Relaxed point defects in In2CdGeN4 (I-42m)

Each is one defect in a periodic cell, named by the atoms that it adds and removes. Nearby atoms may have rearranged, and its site needn't be the most stable one. Unless it was free, the lattice is the bulk crystal's, which may come from another functional.

In in place of one Ge atom (Cd8Ge7In17N32, charge -1), relaxed in r2SCAN:
64
Lattice="-9.9396 0 0 0 -9.9396 0 -4.9698 -4.9698 9.2716" pbc="T T T"
Cd -9.938 -9.941 0.028
Ge -7.461 -7.463 0.016
Ge -2.475 -2.477 0.018
N -8.53 -8.531 1.122
N -3.594 -8.512 1.06
N -6.37 -6.372 1.091
N -1.426 -6.344 1.061
N -8.512 -3.593 1.06
N -3.566 -3.568 1.092
N -6.346 -1.427 1.06
N -1.407 -1.408 1.123
In -7.421 -9.962 2.287
In -2.519 -9.92 2.285
In -9.958 -7.421 2.285
In -4.963 -7.447 2.311
In -7.446 -4.965 2.309
In -2.492 -4.975 2.312
In -9.916 -2.519 2.288
In -4.974 -2.493 2.31
N -8.732 -11.147 3.417
N -11.151 -8.728 3.413
N -3.906 -11.017 3.521
N -6.032 -8.864 3.521
N -8.862 -6.034 3.521
N -3.902 -6.037 3.535
N -11.014 -3.908 3.522
N -6.037 -3.902 3.533
In -9.942 -9.938 4.637
Ge -4.968 -9.941 4.637
Cd -7.436 -7.438 4.614
Cd -2.503 -7.436 4.648
Ge -9.937 -4.971 4.637
Ge -4.969 -4.969 4.638
Cd -7.436 -2.503 4.646
Cd -2.502 -2.503 4.613
N -6.036 -11.017 5.748
N -6.04 -6.038 5.737
N -8.86 -3.904 5.749
N -3.9 -3.898 5.738
N -3.905 -8.861 5.75
N -11.016 -6.035 5.75
N -11.152 -11.151 5.856
N -8.729 -8.727 5.857
In -9.959 -12.458 6.982
In -4.964 -12.431 6.96
In -12.459 -9.962 6.985
In -7.421 -9.919 6.984
In -9.917 -7.42 6.987
In -4.975 -7.447 6.96
In -12.431 -4.965 6.96
In -7.446 -4.976 6.961
N -8.529 -11.35 8.15
N -11.35 -8.53 8.148
N -11.367 -13.53 8.209
N -6.373 -13.506 8.18
N -13.533 -11.367 8.214
N -6.349 -8.511 8.21
N -13.504 -6.374 8.178
N -8.511 -6.345 8.214
Cd -9.938 -9.938 9.234
Ge -7.46 -12.417 9.258
Cd -4.971 -9.937 9.267
Ge -12.415 -7.464 9.257
Cd -9.94 -4.968 9.268
